Relaxed surfaces of InAg5Mg4 (R-3m)

Miller indices refer to the conventional cell with roughly a = 4.7 Å, c = 28.8 Å. A slab's termination, or an adsorbate's site, needn't be the most stable one. Unless it was free, the lattice is the bulk crystal's, which may come from another functional.

A (1 0 -1 10) slab (25 Ag, 5 In and 20 Mg atoms), relaxed in r2SCAN:
50
Lattice="4.6888 0 0 0 16.6065 0 0 0 23.9041" pbc="T T F"
Mg 2.344 0.053 7.139
In 2.344 10.038 7.073
Mg 2.344 3.401 7.208
Mg 2.344 6.784 7.227
Mg 2.344 13.309 7.182
Ag 0 8.403 7.317
Ag 0 11.643 7.288
Ag 0 1.669 7.397
Ag 0 5.133 7.359
Ag 0 15.036 7.375
Ag 2.344 1.719 9.531
Ag 2.344 15.009 9.535
Mg 0 0.039 9.647
Mg 0 3.415 9.553
Ag 2.344 5.075 9.57
Mg 0 6.762 9.591
Ag 2.344 8.446 9.641
Mg 0 10.037 9.647
In 0 13.299 9.645
Ag 2.344 11.615 9.664
Ag 0 1.779 11.873
Mg 2.344 3.4 11.903
Ag 0 5.069 11.854
Mg 2.344 6.717 11.889
In 2.344 0.058 11.952
Ag 0 8.361 11.952
Mg 2.344 10.005 12.015
Ag 0 11.653 12.05
Mg 2.344 13.322 12.001
Ag 0 14.943 12.031
Ag 2.344 5.107 14.241
Mg 0 0.077 14.258
In 0 3.423 14.259
Mg 0 6.685 14.257
Ag 2.344 8.276 14.263
Mg 0 9.96 14.313
Ag 2.344 11.647 14.334
Ag 2.344 1.713 14.369
Mg 0 13.307 14.351
Ag 2.344 15.003 14.373
Ag 0 1.686 16.529
Ag 0 11.589 16.545
Ag 0 15.054 16.508
Ag 0 5.079 16.616
Ag 0 8.319 16.588
Mg 2.344 3.413 16.722
Mg 2.344 9.938 16.677
Mg 2.344 13.321 16.696
Mg 2.344 0.062 16.765
In 2.344 6.684 16.831

A (11-20) slab (25 Ag, 5 In and 20 Mg atoms), relaxed in r2SCAN:
50
Lattice="8.1213 0 0 2.7071 9.6211 0 0 0 23.7777" pbc="T T F"
In 0 0 6.964
Mg 5.415 1.901 7.132
Mg 5.413 7.72 7.132
Ag 2.651 1.026 7.232
Mg 2.716 3.892 7.151
Mg 8.112 5.73 7.151
Ag 8.177 8.595 7.232
Ag 8.137 2.864 7.309
Ag 5.414 4.811 7.329
Ag 2.691 6.757 7.309
In 4.061 0 9.513
Ag 6.798 0.984 9.506
Ag 4.074 2.904 9.537
Ag 1.354 4.811 9.534
Ag 6.755 6.717 9.537
Ag 4.031 8.637 9.506
Mg 1.363 1.93 9.562
Mg 6.779 3.86 9.555
Mg 4.05 5.761 9.555
Mg 9.465 7.691 9.562
In 0 0 11.889
Ag 2.735 1.023 11.889
Mg 5.442 1.931 11.889
Ag 8.134 2.912 11.889
Mg 2.71 3.878 11.889
Ag 5.414 4.811 11.889
Mg 8.118 5.743 11.889
Ag 2.694 6.709 11.889
Mg 5.386 7.69 11.889
Ag 8.094 8.599 11.889
Mg 1.363 1.93 14.215
Ag 4.074 2.904 14.241
Mg 6.779 3.86 14.222
Ag 1.354 4.811 14.244
Mg 4.05 5.761 14.222
Ag 6.755 6.717 14.241
Mg 9.465 7.691 14.215
In 4.061 0 14.265
Ag 6.798 0.984 14.272
Ag 4.031 8.637 14.272
Ag 5.414 4.811 16.449
Ag 2.651 1.026 16.546
Ag 8.137 2.864 16.469
Ag 2.691 6.757 16.469
Ag 8.177 8.595 16.546
Mg 5.415 1.901 16.646
Mg 2.716 3.892 16.626
Mg 8.112 5.73 16.626
Mg 5.413 7.72 16.646
In 0 0 16.814

A (0001) slab (10 Ag, 2 In and 8 Mg atoms), relaxed in r2SCAN with the first 10 atoms held:
20
Lattice="4.6888 0 0 -2.3444 4.0606 0 0 0 32.6225" pbc="T T F"
Mg 2.344 1.354 11.922
Ag 0 0 12.894
Mg 0 2.707 13.852
Ag 2.344 1.354 14.782
In 0 0 15.801
Ag 0 2.707 16.821
Mg 2.344 1.354 17.751
Ag 0 0 18.709
Mg 0 2.707 19.681
Ag 2.344 1.354 20.612
Ag 0 0 7.49
Mg 0 2.707 8.137
Ag 2.344 1.354 8.89
Mg 0 0 10.135
Ag 0 2.707 11.012
Mg 0 0 21.592
Ag 0 2.707 22.465
Mg 2.344 1.354 23.556
Ag 0 0 24.442
In 0 2.707 25.394

A (10-17) slab (40 Ag, 8 In and 32 Mg atoms), relaxed in r2SCAN:
80
Lattice="9.3777 0 0 -2.3444 13.5032 0 0 0 25.9728" pbc="T T F"
Ag 0.002 10.518 7.545
Mg 2.377 11.988 7.612
Mg 7.009 11.991 7.601
Ag 2.349 0.047 7.906
Ag 7.036 0.196 7.992
Mg 0.038 1.761 8.08
Mg 4.657 1.752 8.072
Ag 7.031 3.263 8.404
Ag 2.349 3.347 8.502
In -0.016 4.946 8.516
In 4.707 4.958 8.478
Ag 7.02 6.545 8.939
Ag 2.362 6.484 9.004
Mg 0.021 8.08 9.009
Mg 4.674 8.168 9.04
Ag 7.098 9.706 9.34
Ag 2.284 9.728 9.394
Mg 4.699 11.379 9.61
Mg 0.002 11.562 9.94
Ag 6.977 13.177 10.14
Ag 2.407 13.155 10.156
Mg 2.351 1.259 10.386
Mg 7.034 1.352 10.459
Ag 0.035 2.935 10.745
Ag 4.667 2.952 10.728
Mg 7.043 4.53 10.942
Mg 2.343 4.563 11.081
Ag -0.009 6.15 11.299
Ag 4.707 6.13 11.27
In 2.362 7.788 11.593
In 7.027 7.82 11.558
Ag 0.009 9.392 11.692
Ag 4.689 9.464 11.664
Mg 7.047 11.026 12.038
Mg 2.332 11.017 12.081
Ag 4.689 12.641 12.21
Ag 0.004 12.753 12.445
Mg -0.027 0.84 12.676
Mg 4.718 0.85 12.678
Ag 2.341 2.413 12.953
Ag 7.037 2.543 13.019
Mg 0.027 4.116 13.297
Mg 4.66 4.106 13.295
Ag 7.03 5.706 13.528
Ag 2.344 5.818 13.763
Mg -0.014 7.433 13.934
Mg 4.701 7.442 13.892
Ag 2.345 8.995 14.309
Ag 7.024 9.067 14.281
In 0.006 10.638 14.415
In 4.671 10.67 14.38
Ag 2.326 12.329 14.703
Ag 7.042 12.309 14.674
Mg 7.035 0.392 14.892
Mg 2.334 0.426 15.031
Ag -0.035 2.021 15.227
Ag 4.711 2.003 15.245
Mg 2.343 3.603 15.514
Mg 7.027 3.696 15.587
Ag 0.057 5.282 15.833
Ag 4.626 5.303 15.817
Mg 7.031 6.896 16.033
Mg 2.334 7.079 16.363
Ag 4.749 8.731 16.579
Ag -0.065 8.752 16.633
Mg 2.359 10.291 16.933
Mg 7.013 10.379 16.964
Ag 0.013 11.913 17.034
Ag 4.671 11.975 16.969
In 0.016 0.009 17.457
Ag 7.028 1.608 17.471
In 2.326 13.501 17.495
Ag 2.347 1.693 17.569
Mg -0.038 3.195 17.893
Mg 4.721 3.204 17.901
Ag 2.342 4.759 17.981
Ag 7.029 4.909 18.067
Mg 0.025 6.468 18.371
Mg 4.656 6.471 18.36
Ag 7.032 7.941 18.428
